Relaxed structures: amorphous SiO2/HfO2 with an oxide layer of 75% Nd and 25% Ac

Each slab has the added oxide between SiO2 below and HfO2 above. Learned potentials melted, quenched and relaxed it. DFT then relaxed only its middle, for up to 12 steps.

A slab (Ac2Hf24Nd6O108Si24), relaxed in r2SCAN:
164
Lattice="10.5 0 0 0 10.5 0 0 0 30" pbc="T T F"
O 10.183 8.895 5.449
O 0.717 1.18 5.672
O 9.416 6.224 5.72
O 10.373 3.712 5.798
O 7.665 4.291 6.069
Si 0.645 10.102 6.144
O 4.187 0.811 6.167
O 5.076 3.48 6.212
Si 9.2 7.764 6.215
O 2.51 2.918 6.349
O 7.568 8.087 6.268
O 2.205 9.547 6.3
Si 9.216 4.729 6.374
Si 0.905 2.618 6.474
O 4.89 8.663 6.622
Si 3.995 2.358 6.741
Si 6.223 4.49 6.817
O 5.842 6.102 6.779
Si 3.746 9.859 6.84
Si 6.169 7.696 7.077
O 10.27 10.38 7.477
O 9.73 7.758 7.75
O 9.373 4.705 8.004
O 0.59 2.769 8.095
O 6.368 3.982 8.345
O 4.166 2.169 8.361
Si 9.988 9.17 8.491
O 3.679 10.112 8.46
O 6.127 0.39 8.642
O 6.428 7.874 8.701
Si 10.389 3.931 9.016
Si 4.596 0.791 9.123
O 0.977 9.071 9.111
O 8.571 9.499 9.168
O 1.208 4.82 9.434
Si 7.416 0.057 9.728
Si 5.971 4.256 9.896
O 5.591 5.804 10.006
O 8.025 1.492 10.178
Si 6.249 7.238 10.174
O 9.797 3.306 10.342
O 4.705 3.558 10.606
O 9.885 6.073 10.558
O 4.313 1.012 10.674
Si 0.957 5.708 10.737
O 1.81 7.137 10.745
Si 1.117 8.631 10.668
O 7.258 3.929 10.829
O 7.693 7.236 10.882
Si 8.428 2.805 11.041
O 6.964 9.945 11.161
O 5.344 7.996 11.287
O 10.095 8.502 11.288
Si 3.86 2.427 11.384
Si 9.158 7.167 11.493
O 2.344 2.64 11.647
O 1.977 9.582 11.646
O 1.181 5.112 12.196
Si 6.17 9.046 12.263
O 8.787 2.865 12.597
O 4.916 9.925 12.807
O 4.559 2.203 12.918
O 0.319 0.797 13.001
O 9.158 6.715 13.035
Si 1.404 10.178 13.094
Nd 0.697 3.004 13.281
Ac 2.522 6.787 13.413
Si 4.416 0.704 13.573
O 6.953 8.501 13.554
O 4.757 5.807 13.718
O 2.798 0.399 13.834
Nd 8.096 4.717 13.912
O 0.959 8.882 13.932
O 2.401 4.227 14.698
Hf 4.408 4.204 14.739
O 6.408 3.473 14.938
O 5.125 0.804 15.015
Nd 9.329 8.048 14.953
O 9.901 4.17 15.05
O 3.267 7.933 15.425
O 7.871 6.291 15.728
O 0.919 6.9 15.697
Ac 5.717 7.642 15.776
O 0.74 1.785 16.061
Nd 2.921 0.733 16.262
O 8.352 1.599 16.282
Hf 6.311 2.01 16.256
O 4.449 5.368 16.302
Si 2.063 7.781 16.49
O 7.943 9.187 16.487
O 4.357 2.711 16.578
Nd 1.085 4.706 16.677
Si 9.844 1.964 16.824
O 1.487 9.244 16.989
O 4.434 9.634 17.02
O 9.826 3.319 17.721
Nd 8.124 5.103 17.827
O 2.51 6.87 17.794
O 6.477 3.366 17.854
Hf 4.633 4.337 18.02
O 9.895 0.883 18.145
O 10.095 6.149 18.122
O 6.333 0.867 18.169
O 6.001 6.101 18.183
Hf 8.064 10.097 18.186
O 2.698 3.839 18.315
O 2.718 0.707 18.572
Hf 0.905 9.979 18.846
Hf 4.808 9.986 18.872
O 6.627 8.907 19.023
O 9.55 8.965 18.982
Hf 6.472 2.229 19.841
Hf 2.734 2.368 19.849
O 4.671 3.21 19.803
Hf 2.744 6.915 19.825
Hf 10.002 7.135 19.794
O 4.273 8.319 19.785
Hf 9.781 2.305 19.914
Hf 6.086 7.142 19.857
O 1.336 8.404 19.878
O 8.098 3.422 19.955
O 0.964 3.233 20.126
O 8.048 6.408 20.097
O 8.063 0.794 20.217
O 4.462 5.853 20.292
O 0.893 0.736 20.377
O 4.657 0.793 20.381
O 1.07 5.942 20.388
O 2.786 1.927 21.976
O 6.285 1.925 21.977
O 9.792 1.929 21.978
O 2.784 7.177 21.975
O 6.289 7.174 21.973
O 9.796 7.179 21.976
O 2.783 4.649 22.173
O 6.285 4.647 22.17
O 9.786 4.65 22.169
O 2.787 9.9 22.176
O 6.286 9.897 22.17
O 9.788 9.9 22.175
Hf 1.037 0.515 22.462
Hf 4.535 0.513 22.461
Hf 8.035 0.512 22.462
Hf 1.035 5.767 22.459
Hf 4.533 5.762 22.455
Hf 8.034 5.762 22.457
Hf 2.782 3.177 23.562
Hf 6.283 3.176 23.561
Hf 9.786 3.179 23.562
Hf 2.786 8.426 23.562
Hf 6.286 8.423 23.559
Hf 9.789 8.428 23.564
O 1.036 1.885 23.935
O 4.534 1.88 23.935
O 8.031 1.88 23.933
O 1.036 7.133 23.935
O 4.537 7.128 23.928
O 8.037 7.13 23.928
O 1.032 4.327 23.988
O 4.534 4.322 23.983
O 8.034 4.323 23.984
O 1.038 9.575 23.992
O 4.538 9.57 23.986
O 8.034 9.572 23.987

A slab (Ac2Hf24Nd6O108Si24), relaxed in r2SCAN:
164
Lattice="10.5 0 0 0 10.5 0 0 0 30" pbc="T T F"
O 1.71 0.561 5.479
O 2.025 3.406 5.606
O 8.828 3.955 5.917
O 2.77 6.049 5.868
O 9.518 6.581 5.858
O 4.935 7.755 5.981
O 2.35 8.626 5.986
O 10.242 9.147 5.952
Si 1.447 2 6.199
O 10.325 1.927 6.322
Si 1.227 9.735 6.322
O 7.623 1.511 6.427
Si 3.375 7.465 6.437
O 7.717 8.217 6.533
Si 2.111 4.739 6.582
Si 9.323 7.994 6.64
Si 8.882 2.516 6.694
Si 9.522 5.212 6.701
Si 6.15 8.318 6.953
O 5.924 9.937 7.045
O 0.576 4.932 7.08
Si 6.875 0.625 7.593
O 2.175 1.933 7.657
O 3.033 4.495 7.878
O 1.116 10.161 7.911
O 8.635 5.38 8.068
O 3.365 7.484 8.062
O 9.944 7.774 8.147
O 8.842 2.826 8.292
O 5.944 7.46 8.333
O 8.086 10.448 8.438
O 5.98 1.523 8.585
Si 1.67 0.915 8.809
Si 8.258 4.146 9.044
O 3.244 0.092 9.237
Si 4.543 7.228 9.151
O 6.67 3.954 9.267
Si 3.364 4.546 9.445
O 6.025 9.639 9.534
Si 5.722 2.75 9.608
O 4.164 3.172 9.776
O 4.402 5.766 9.774
Si 10.035 7.898 9.763
Si 7.619 9.727 9.868
Si 4.492 9.92 9.937
O 1.17 1.442 10.195
O 8.47 8.392 10.173
O 0 6.425 10.303
O 4.131 8.329 10.302
O 2.081 4.707 10.42
O 0.517 8.958 10.427
O 8.792 4.279 10.532
O 6.204 2.249 11.052
Si 1.06 5.701 11.308
O 4.657 0.11 11.401
O 7.455 10.472 11.351
Si 6.096 0.835 11.775
Nd 2.231 9.007 11.804
O 1.931 6.791 12.148
O 0.476 4.698 12.438
Ac 1.593 2.5 12.513
Nd 8.403 5.104 12.645
O 9.592 6.895 13.084
O 1.614 0.229 13.226
O 5.899 1.128 13.278
O 6.753 6.627 13.571
Nd 8.457 8.638 13.799
O 5.01 4.701 14.165
O 2.73 8.723 14.296
O 8.156 1.774 14.371
O 3.222 2.79 14.39
Nd 0.97 6.565 14.434
O 0.193 8.926 14.45
Si 1.51 9.856 14.612
Si 6.667 1.188 14.69
O 0.276 2.338 14.688
O 9.004 4.28 14.667
Si 5.84 6.032 14.787
O 6.766 10.102 15.011
Si 9.255 2.746 15.143
Si 4.548 3.432 15.119
O 5.714 2.274 15.444
O 4.872 7.153 15.535
O 8.262 7.688 15.758
O 6.601 5.311 16.021
O 1.981 10.477 16.027
Hf 3.476 8.498 16.267
O 0.905 4.882 16.393
O 2.025 7.189 16.372
Nd 1.877 2.762 16.467
O 4 3.925 16.572
O 8.734 10.296 16.615
O 8.993 2.647 16.741
Hf 7.215 9.008 16.781
O 5.198 9.622 17.018
Ac 8.786 5.491 17.093
Nd 5.327 5.496 17.968
Hf 8.859 0.976 18.093
Hf 1.532 5.892 18.078
O 6.846 7.365 18.076
O 0.394 1.804 18.219
O 0.044 7.229 18.156
O 2.908 9.203 18.166
O 6.811 1.751 18.297
O 3.449 1.393 18.389
O 3.428 6.679 18.4
Hf 5.301 0.364 18.618
O 7.391 4.575 18.836
O 7.337 9.864 18.81
Hf 1.652 0.164 18.85
O 2.164 3.939 18.926
O 10.305 4.764 19.028
O 10.187 9.996 18.997
O 5.029 4.034 19.721
Hf 6.854 3.048 19.844
Hf 0.179 3.09 19.823
Hf 3.513 2.82 19.892
Hf 3.41 8.076 19.875
Hf 0.006 8.178 19.882
Hf 6.814 8.165 19.899
O 5.045 9.398 19.923
O 8.824 2.119 20.116
O 1.65 6.859 20.309
O 5.23 1.598 20.392
O 1.739 1.697 20.41
O 5.239 6.929 20.381
O 8.684 7.387 20.369
O 1.783 9.411 20.354
O 3.468 2.908 22.026
O 6.968 2.915 22.032
O 10.461 2.912 22.02
O 3.476 8.156 22.022
O 6.983 8.163 22.026
O 10.467 8.158 22.017
O 3.475 0.381 22.214
O 6.973 0.385 22.221
O 10.469 0.384 22.211
O 3.473 5.629 22.222
O 6.972 5.635 22.229
O 10.472 5.629 22.218
Hf 1.72 1.496 22.5
Hf 5.223 1.499 22.512
Hf 8.721 1.503 22.506
Hf 1.722 6.742 22.504
Hf 5.223 6.747 22.511
Hf 8.725 6.751 22.508
Hf 3.468 4.158 23.614
Hf 6.97 4.165 23.618
Hf 10.468 4.159 23.61
Hf 3.474 9.41 23.604
Hf 6.978 9.413 23.61
Hf 10.473 9.412 23.6
O 1.724 0.056 24.025
O 5.223 0.056 24.034
O 8.726 0.063 24.032
O 1.713 2.862 23.975
O 5.216 2.865 23.988
O 8.721 2.87 23.984
O 1.72 5.306 24.038
O 5.217 5.308 24.042
O 8.722 5.313 24.039
O 1.722 8.115 23.97
O 5.228 8.116 23.981
O 8.732 8.119 23.983

A slab (Ac2Hf24Nd6O108Si24), relaxed in r2SCAN:
164
Lattice="10.5 0 0 0 10.5 0 0 0 29" pbc="T T F"
O 8.546 9.016 5.074
O 9.991 1.163 5.271
O 8.214 6.169 5.304
O 1.482 3.083 5.699
O 9.409 3.753 5.717
Si 7.879 7.685 5.838
Si 9.007 10.452 5.826
O 6.736 4.058 5.9
O 7.59 0.715 6.042
O 2.165 5.665 5.983
O 6.249 7.796 5.993
Si 10.462 2.546 6.06
Si 8.198 4.75 6.146
O 4.088 3.887 6.32
O 3.49 7.952 6.286
Si 2.477 4.132 6.467
O 5.176 10.099 6.509
Si 4.969 8.501 6.731
Si 5.566 3.624 6.948
Si 2.273 7.023 6.881
O 0.841 7.789 6.93
Si 6.334 0.602 7.061
O 9.816 9.944 7.151
O 5.664 2.043 7.261
O 8.616 7.689 7.275
O 10.492 2.224 7.643
Si 10.016 8.405 7.651
O 8.33 4.993 7.763
O 2.137 4.033 8.052
O 5.89 4.426 8.347
O 4.992 8.235 8.32
O 6.987 0.029 8.426
O 2.32 1.179 8.371
O 2.608 6.528 8.406
Si 0.852 1.621 8.878
O 2.668 9.204 8.909
Si 7.31 4.896 9.027
Si 3.542 7.841 9.062
O 4.666 0.428 9.208
O 10.081 8.336 9.252
Si 3.108 0.215 9.426
Si 1.717 4.259 9.595
O 0.276 0.332 9.683
Si 6.136 0.204 9.835
O 8.094 3.652 9.777
O 1.081 2.767 10.045
O 0.621 5.306 10.053
O 6.94 5.898 10.234
Si 0.03 9.383 10.384
O 6.477 1.662 10.548
O 3.101 4.404 10.488
O 3.688 7.653 10.658
O 2.761 0.493 10.964
Si 7.581 2.721 10.992
O 6.2 9.623 10.983
O 1.151 8.517 11.204
O 9.34 9.743 11.417
O 8.876 1.959 11.599
Si 6.554 5.44 11.786
Si 2.508 7.837 11.787
O 6.966 3.853 12.019
Si 3.404 5.029 11.952
Nd 10.023 5.474 11.995
O 4.959 5.568 12.084
O 2.277 6.236 12.218
Si 9.152 0.538 12.39
Nd 1.969 1.798 12.591
O 7.597 6.304 12.661
O 3.114 3.915 13.076
O 2.93 8.576 13.127
Ac 5.502 9.842 13.235
O 10.491 0.722 13.302
O 7.945 0.244 13.404
O 10.12 7.125 13.5
O 0.018 4.115 13.72
O 3.539 0.817 13.827
Hf 8.349 7.142 14.461
O 6.001 7.662 14.679
Nd 1.382 8.051 14.896
Si 9.985 4.322 15.252
O 8.701 5.402 15.266
Nd 9.226 0.291 15.426
O 4.863 2.513 15.412
Nd 3.532 4.38 15.386
O 3.448 6.757 15.37
O 9.268 8.524 15.484
Si 4.659 7.81 15.624
O 4.005 9.318 15.604
O 6.733 10.239 15.638
Hf 3.682 0.97 15.801
O 2.185 2.424 15.92
O 9.473 2.912 15.908
O 0.692 5.182 16.108
O 1.01 9.989 16.08
O 5.516 4.929 16.627
Ac 6.776 2.72 16.782
O 5.2 7.739 17.199
O 5.152 0.822 17.418
Hf 6.446 9.701 17.472
O 8.015 0.545 17.686
O 2.778 4.352 17.735
O 1.812 7.762 17.658
O 2.72 0.785 17.792
Hf 1.52 2.562 17.832
O 7.857 4.618 17.849
O 7.613 7.854 17.809
Hf 6.471 6.079 17.891
Hf 1.22 5.809 18.038
Hf 1.272 9.773 18.048
O 0.176 1.139 18.315
O 0.263 3.957 18.608
O 10.084 6.35 19.012
O 10.145 9.319 19.096
O 5.106 2.69 19.235
Nd 3.786 7.831 19.184
Hf 4.119 0.861 19.304
O 5.096 5.844 19.294
O 5.167 9.666 19.254
Hf 9.013 0.692 19.384
Hf 3.898 4.237 19.449
Hf 9.006 4.466 19.404
Hf 8.796 7.87 19.415
O 2.511 2.566 19.755
O 8.234 2.568 19.762
O 2.389 5.91 19.8
O 2.475 9.718 19.792
O 7.699 6.111 19.908
O 7.762 9.622 19.921
O 3.688 0.828 21.508
O 8.941 0.83 21.517
O 3.687 4.332 21.509
O 8.938 4.333 21.517
O 3.689 7.83 21.508
O 8.94 7.829 21.515
O 1.161 0.835 21.707
O 6.413 0.837 21.707
O 1.159 4.335 21.705
O 6.412 4.336 21.708
O 1.162 7.834 21.706
O 6.413 7.836 21.709
Hf 2.275 2.586 21.992
Hf 7.527 2.586 21.999
Hf 2.276 6.085 21.993
Hf 7.528 6.085 22.001
Hf 2.277 9.584 21.993
Hf 7.528 9.586 22
Hf 4.94 0.834 23.093
Hf 10.193 0.834 23.1
Hf 4.94 4.334 23.094
Hf 10.193 4.334 23.099
Hf 4.94 7.834 23.094
Hf 10.192 7.834 23.099
O 0.838 2.585 23.52
O 3.645 2.583 23.463
O 6.086 2.585 23.521
O 8.897 2.586 23.472
O 0.84 6.083 23.519
O 3.647 6.086 23.464
O 6.087 6.084 23.522
O 8.898 6.086 23.475
O 0.839 9.586 23.519
O 3.647 9.582 23.466
O 6.087 9.587 23.521
O 8.899 9.582 23.474

A slab (Ac2Hf24Nd6O108Si24), relaxed in r2SCAN:
164
Lattice="10.5 0 0 0 10.5 0 0 0 30" pbc="T T F"
O 1.194 2.421 5.477
O 9.444 0.815 5.837
O 3.773 2.955 5.902
O 1.853 4.984 5.86
O 1.628 7.661 5.955
O 5.391 8.342 6.111
O 7.312 9.922 6.136
Si 2.246 3.444 6.195
O 3.962 6.274 6.181
O 5.031 0.62 6.251
Si 0.433 1.247 6.299
O 1.341 10.381 6.256
O 9.752 8.802 6.426
Si 2.404 6.354 6.55
O 6.418 5.698 6.682
Si 0.856 8.887 6.693
Si 5.823 9.786 6.725
Si 8.786 10.09 6.689
Si 4.861 2.137 6.809
O 6.269 3.005 6.821
Si 5.295 6.881 6.825
Si 6.443 4.4 7.674
O 0.125 1.775 7.802
O 2.088 3.343 7.794
O 2.34 6.485 8.179
O 1.108 8.76 8.291
O 8.699 10.322 8.304
O 4.353 1.982 8.361
O 5.27 7.155 8.427
O 5.719 9.681 8.353
O 5.158 4.375 8.67
O 7.704 4.504 8.705
Si 0.986 2.712 8.782
Si 1.553 7.498 9.193
Si 5.941 8.342 9.282
O 0.121 3.906 9.43
Si 4.679 3.035 9.525
O 7.501 8.421 9.724
O 0.363 6.649 9.837
Si 8.493 9.76 9.839
O 1.335 1.715 10.021
Si 7.877 4.613 10.335
O 5.836 2.387 10.416
Si 0.165 5.15 10.424
O 2.335 8.136 10.452
O 4.934 8.599 10.529
O 7.728 0.524 10.558
O 3.438 2.965 10.562
O 3.381 0.176 10.693
O 9.758 9.487 10.796
O 8.154 3.105 10.939
O 6.692 5.556 10.878
Si 2.64 1.589 11.012
O 9.175 5.351 10.963
Si 3.526 9.097 11.137
Si 7.103 1.86 11.203
O 1.287 4.747 11.478
Si 6.22 5.958 12.396
Ac 9.985 1.393 12.524
O 2.088 1.585 12.512
Nd 0.437 8.195 12.494
O 5.124 4.744 12.567
O 5.706 7.409 12.729
O 3.163 8.902 12.688
O 7.09 1.635 12.78
Si 1.247 4.74 13.12
O 7.509 5.706 13.416
O 2.697 4.069 13.512
O 0.974 6.239 13.538
O 0.203 3.605 13.631
O 0.339 10.025 13.697
Si 4.182 4.583 13.846
O 8.907 8.101 14.049
Si 7.994 6.845 14.498
Nd 4.579 8.345 14.52
O 4.166 5.946 14.672
O 9.173 1.481 14.844
Nd 2.897 1.693 14.77
O 4.84 3.418 14.816
O 4.726 0.384 14.902
Nd 6.642 1.687 15
O 9.04 5.915 15.441
O 6.683 7.217 15.405
Nd 9.786 9.816 15.693
Ac 10.062 3.426 15.956
O 1.474 0.509 16.293
Nd 5.673 5.278 16.251
O 2.108 3.412 16.393
O 0.662 7.293 16.513
O 7.579 0.173 16.585
O 7.456 3.617 16.617
O 3.573 7.746 16.607
Si 9.717 6.657 16.744
O 8.697 7.855 17.169
O 9.628 5.439 17.834
Hf 2.23 7.658 17.905
O 4.213 4.801 17.953
Hf 1.702 0.512 18.229
O 0.578 9.25 18.184
O 5.946 2.16 18.318
O 0.588 2.337 18.257
Hf 2.419 3.845 18.282
O 5.953 9.021 18.339
Hf 7.031 0.357 18.407
O 1.6 5.684 18.527
O 6.626 5.722 18.474
Hf 7.423 3.675 18.627
O 3.172 1.849 18.749
Hf 7.442 7.626 18.745
O 3.063 9.581 18.846
O 8.405 1.816 18.953
O 8.291 9.573 19.367
O 3.687 7.177 19.483
Hf 4.833 5.559 19.782
Hf 10.429 5.646 19.781
Hf 4.721 2.279 19.931
O 8.951 4.099 19.89
O 8.993 7.186 19.908
Hf 4.66 8.951 19.864
Hf 10.127 8.992 19.925
Hf 10.064 2.354 19.953
O 3.608 3.978 20.193
O 0.575 0.436 20.256
O 5.663 0.371 20.282
O 6.157 3.826 20.319
O 0.921 3.875 20.373
O 0.925 7.447 20.374
O 6.082 7.402 20.401
O 4.902 2.139 22.021
O 10.152 2.14 22.019
O 4.901 5.642 22.02
O 10.151 5.642 22.018
O 4.901 9.139 22.018
O 10.151 9.142 22.018
O 2.18 2.133 22.216
O 7.43 2.134 22.216
O 2.18 5.631 22.215
O 7.43 5.632 22.217
O 2.179 9.133 22.215
O 7.429 9.133 22.215
Hf 1.066 0.383 22.504
Hf 6.316 0.382 22.503
Hf 1.067 3.883 22.503
Hf 6.317 3.884 22.505
Hf 1.067 7.383 22.502
Hf 6.317 7.383 22.504
Hf 3.652 2.132 23.605
Hf 8.903 2.133 23.605
Hf 3.652 5.632 23.605
Hf 8.903 5.633 23.603
Hf 3.653 9.131 23.603
Hf 8.903 9.133 23.604
O 2.507 0.382 24.029
O 4.948 0.385 23.976
O 7.758 0.383 24.028
O 10.198 0.388 23.977
O 2.507 3.882 24.03
O 4.947 3.887 23.976
O 7.757 3.883 24.032
O 10.198 3.888 23.974
O 2.507 7.381 24.028
O 4.948 7.387 23.977
O 7.758 7.383 24.029
O 10.198 7.388 23.974

A slab (Ac2Hf24Nd6O108Si24), relaxed in r2SCAN:
164
Lattice="10.5 0 0 0 10.5 0 0 0 30" pbc="T T F"
O 4.05 3.231 5.409
O 6.595 4.036 5.481
O 1.349 4.02 5.661
O 7.47 6.649 5.672
O 6.12 1.372 5.818
O 5.039 7.69 5.827
O 3.249 5.728 5.892
Si 5.555 2.891 5.994
O 6.96 9.418 6.029
Si 2.902 4.169 6.141
O 9.084 4.483 6.08
Si 7.578 5.099 6.246
Si 6.583 7.89 6.308
O 8.576 0.774 6.5
Si 0.034 3.964 6.646
Si 3.808 7.034 6.656
Si 7.029 0.372 6.754
O 2.605 8.134 6.765
O 0.008 2.388 7.034
O 0.534 10.145 6.998
Si 9.966 0.881 7.31
O 5.448 2.96 7.6
O 2.979 3.756 7.733
Si 1.488 8.949 7.651
O 0.316 5.029 7.837
O 6.995 5.216 7.781
O 6.71 7.757 7.933
O 4.504 6.445 8.03
O 0.514 7.755 8.207
O 6.599 0.377 8.379
Si 6.077 6.374 8.499
Si 4.164 3.02 8.557
O 2.411 9.719 8.737
O 9.461 0.794 8.84
Si 0.559 6.25 8.848
O 3.743 1.508 8.965
Si 7.865 0.935 9.489
O 2.009 6.005 9.553
Si 2.986 0.326 9.808
O 4.248 4.036 9.846
O 9.726 6.004 9.795
O 6.641 6.159 10.003
O 7.599 2.358 10.177
Si 8.281 6.447 10.447
O 8.444 8.033 10.441
Si 2.972 5.004 10.457
O 1.806 1.187 10.586
O 3.838 10.002 10.842
O 7.941 10.464 10.854
O 1.838 3.923 10.97
O 3.778 5.865 11.504
Si 1.667 2.402 11.634
Si 7.888 8.997 11.602
Nd 6.34 3.966 11.671
O 8.192 5.639 11.802
Ac 4.167 8.182 12.226
O 6.485 8.583 12.169
O 0.202 2.455 12.283
O 5.81 1.795 12.47
O 0.717 7.466 12.47
O 2.87 2.412 12.737
Nd 8.635 1.428 12.769
Ac 10.288 5.002 12.771
O 9.032 9.127 12.82
O 8.081 3.492 13.174
Si 10.229 8.144 13.514
O 5.637 4.888 13.731
Si 5.422 1.054 13.842
O 4.59 10.139 14.025
Si 3.08 2.869 14.291
O 9.639 6.878 14.385
O 6.912 0.882 14.535
O 3.193 4.481 14.505
O 0.426 9.241 14.571
O 4.201 7.038 14.677
O 4.49 2.146 14.752
Si 4.533 5.429 14.814
O 1.738 2.359 15.042
O 9.562 1.699 15.071
Nd 7.036 3.659 15.242
O 10.25 4.228 15.15
Si 0.229 2.726 15.596
Nd 4.234 8.956 15.938
Si 0.535 9.114 16.191
O 5.173 5.099 16.274
Nd 8.184 0.286 16.405
O 7.917 5.342 16.423
Hf 9.764 6.043 16.381
O 9.957 8.037 16.696
O 2.055 8.932 16.76
O 6.96 2.103 17.043
O 6.112 9.504 17.11
O 0.395 2.585 17.196
O 1.008 5.588 17.167
O 0.077 10.338 17.192
Nd 6.451 5.552 18.253
O 9.47 6.163 18.608
O 2.647 0.559 18.671
O 7.975 0.355 18.788
Hf 1.43 2.364 18.819
O 7.938 3.885 18.848
O 2.567 4.074 18.8
Hf 1.186 9.547 18.837
O 7.262 7.627 18.921
Hf 6.83 2.237 18.995
Hf 0.97 5.627 19.109
O 1.866 7.562 19.105
Hf 6.416 9.397 19.081
O 5.344 3.513 19.352
O 0.24 3.666 19.744
O 4.552 8.956 19.655
O 5.566 0.778 19.829
O 0.344 0.871 19.764
O 4.623 6.06 19.781
O 10.043 8.989 19.918
Hf 3.789 4.214 20.33
Hf 8.834 7.336 20.268
Hf 3.704 0.433 20.386
Hf 3.384 7.477 20.409
Hf 9.09 0.296 20.466
Hf 8.999 4.26 20.472
O 8.059 2.192 20.813
O 2.799 2.265 20.774
O 2.381 5.7 20.923
O 7.59 5.742 20.897
O 10.213 5.932 20.856
O 7.659 9.276 20.902
O 2.364 9.398 20.876
O 3.642 0.514 22.542
O 8.891 0.514 22.535
O 3.64 4.01 22.542
O 8.889 4.011 22.537
O 3.637 7.508 22.536
O 8.887 7.51 22.53
O 1.113 0.513 22.736
O 6.359 0.509 22.732
O 1.11 4.011 22.736
O 6.359 4.008 22.735
O 1.106 7.511 22.725
O 6.357 7.51 22.725
Hf 2.226 2.263 23.026
Hf 7.475 2.26 23.019
Hf 2.223 5.762 23.02
Hf 7.473 5.76 23.014
Hf 2.224 9.26 23.017
Hf 7.473 9.259 23.012
Hf 4.888 0.507 24.127
Hf 10.137 0.51 24.123
Hf 4.887 4.009 24.128
Hf 10.135 4.011 24.125
Hf 4.887 7.508 24.12
Hf 10.134 7.51 24.117
O 0.78 2.261 24.55
O 3.589 2.263 24.506
O 6.032 2.257 24.546
O 8.838 2.263 24.497
O 0.779 5.763 24.544
O 3.588 5.763 24.497
O 6.031 5.761 24.542
O 8.836 5.766 24.493
O 0.781 9.257 24.542
O 3.59 9.259 24.492
O 6.033 9.256 24.542
O 8.839 9.261 24.487

A slab (Ac2Hf24Nd6O108Si24), relaxed in r2SCAN:
164
Lattice="10.5 0 0 0 10.5 0 0 0 29" pbc="T T F"
O 5.556 5.339 5.003
O 2.915 6.08 5.03
O 3.831 10.454 5.043
O 4.749 7.971 5.124
O 6.627 9.704 5.146
O 1.243 9.675 5.277
Si 4.431 6.442 5.509
O 9.223 9.119 5.545
O 7.293 3.114 5.555
Si 5.069 9.499 5.582
O 1.045 4.351 5.664
O 0.517 7.113 5.662
Si 2.395 0.167 5.841
O 1.891 1.73 5.896
Si 1.555 5.878 5.919
O 9.864 2.401 5.967
Si 6.113 4.17 6.002
Si 0.204 8.68 6.054
Si 7.862 9.688 6.223
Si 0.844 2.901 6.4
Si 8.362 2.306 6.533
O 4.822 3.277 6.474
O 8.015 0.734 6.712
O 4.457 6.346 7.123
O 5.171 9.845 7.181
O 6.718 4.893 7.34
O 2.683 10.059 7.328
O 7.599 8.615 7.438
O 1.917 5.953 7.501
O 0.293 8.938 7.661
O 8.348 3.036 8.004
O 0.941 3.118 8.014
Si 4.509 2.993 8.053
Si 3.371 5.82 8.185
Si 4.021 10.445 8.163
O 3.85 1.557 8.252
Si 7.117 3.914 8.584
O 3.652 4.265 8.603
O 5.855 2.951 8.946
Si 7.348 8.7 9.043
Si 10.396 8.684 9.223
O 3.585 6.858 9.406
O 6.078 7.764 9.464
O 3.989 9.566 9.517
O 8.839 8.348 9.586
Si 1.111 3.125 9.655
O 6.915 10.142 9.697
O 0.805 7.488 9.801
O 7.557 4.698 9.909
O 1.221 4.732 10.011
Si 4.551 8.019 9.997
O 0.259 10.121 9.964
O 10.302 2.298 10.248
O 2.357 2.331 10.288
Si 0.889 6.138 10.784
Si 10.176 0.855 10.971
Si 7.051 0.25 11.211
O 8.635 0.573 11.385
O 5.353 5.136 11.384
Si 6.954 5.102 11.379
O 6.095 1.486 11.549
Nd 4.143 3.12 11.543
O 10.066 5.984 11.597
O 4.345 8.252 11.556
Nd 2.432 9.996 11.608
O 2.129 6.536 11.778
O 7.518 6.481 11.996
O 0.479 0.535 12.315
O 7.457 3.98 12.522
O 6.71 9.768 12.504
O 3.755 0.896 12.625
O 3.027 3.89 13.205
Nd 5.772 7.312 13.17
Si 2.149 7.121 13.29
O 1.65 8.666 13.34
Nd 9.287 5.436 13.547
Hf 5.474 0.769 13.56
O 0.134 3.509 13.927
O 5.663 2.677 13.985
O 3.605 6.89 13.973
Si 6.749 3.875 14.062
Ac 9.296 9.8 14.082
O 1.16 6.193 14.226
O 6.239 5.348 14.423
Hf 1.857 4.173 14.638
O 9.278 7.424 14.73
O 8.042 3.462 14.972
O 6.768 10.416 15.127
O 4.233 10.47 15.12
O 10.309 1.051 15.307
O 5.448 8.157 15.471
Hf 9.806 2.958 15.78
Si 5.493 9.733 15.908
Nd 1.848 0.113 16.067
O 1.877 2.668 16.128
O 10.485 4.92 16.108
Hf 3.882 6.87 16.066
Hf 0.233 7.113 16.085
O 3.053 5.047 16.169
O 10.445 9.176 16.279
O 2.241 7.847 16.38
O 5.322 9.968 17.483
O 9.208 2.286 17.613
Hf 2.634 3.781 17.738
O 4.849 6.751 17.826
O 10.004 6.928 17.969
O 4.44 3.179 18.211
O 1.583 0.065 18.372
Ac 9.432 10.225 18.42
O 1.027 3.292 18.74
O 2.349 5.642 18.837
O 7.614 4.282 19.136
O 7.449 8.898 19.085
Hf 9.676 3.171 19.305
O 6.798 1.416 19.383
Hf 5.893 10.138 19.389
Hf 5.982 3.249 19.471
Hf 3.961 6.681 19.509
Hf 0.723 6.704 19.555
Nd 7.981 6.687 19.577
O 2.273 8.093 19.742
O 4.139 0.777 19.953
Hf 2.493 10.072 20
O 9.867 1.394 20.144
O 9.946 5.164 20.112
O 4.715 8.524 20.135
O 4.891 4.995 20.16
O 9.941 8.214 20.157
O 0.886 3.125 21.742
O 6.136 3.125 21.74
O 0.887 6.626 21.744
O 6.137 6.627 21.741
O 0.89 10.12 21.746
O 6.138 10.123 21.742
O 3.609 3.133 21.936
O 8.859 3.124 21.934
O 3.608 6.636 21.938
O 8.86 6.628 21.938
O 3.609 10.131 21.937
O 8.861 10.125 21.937
Hf 4.724 1.381 22.223
Hf 9.975 1.376 22.224
Hf 4.724 4.884 22.224
Hf 9.974 4.877 22.224
Hf 4.727 8.382 22.226
Hf 9.978 8.377 22.229
Hf 2.139 3.132 23.326
Hf 7.387 3.125 23.324
Hf 2.139 6.632 23.329
Hf 7.389 6.626 23.327
Hf 2.142 10.129 23.331
Hf 7.39 10.125 23.327
O 0.843 1.381 23.699
O 3.285 1.383 23.748
O 6.092 1.379 23.698
O 8.534 1.375 23.748
O 0.843 4.882 23.699
O 3.285 4.883 23.75
O 6.093 4.88 23.698
O 8.534 4.874 23.747
O 0.848 8.376 23.705
O 6.097 8.377 23.7
O 3.291 8.384 23.756
O 8.539 8.377 23.755
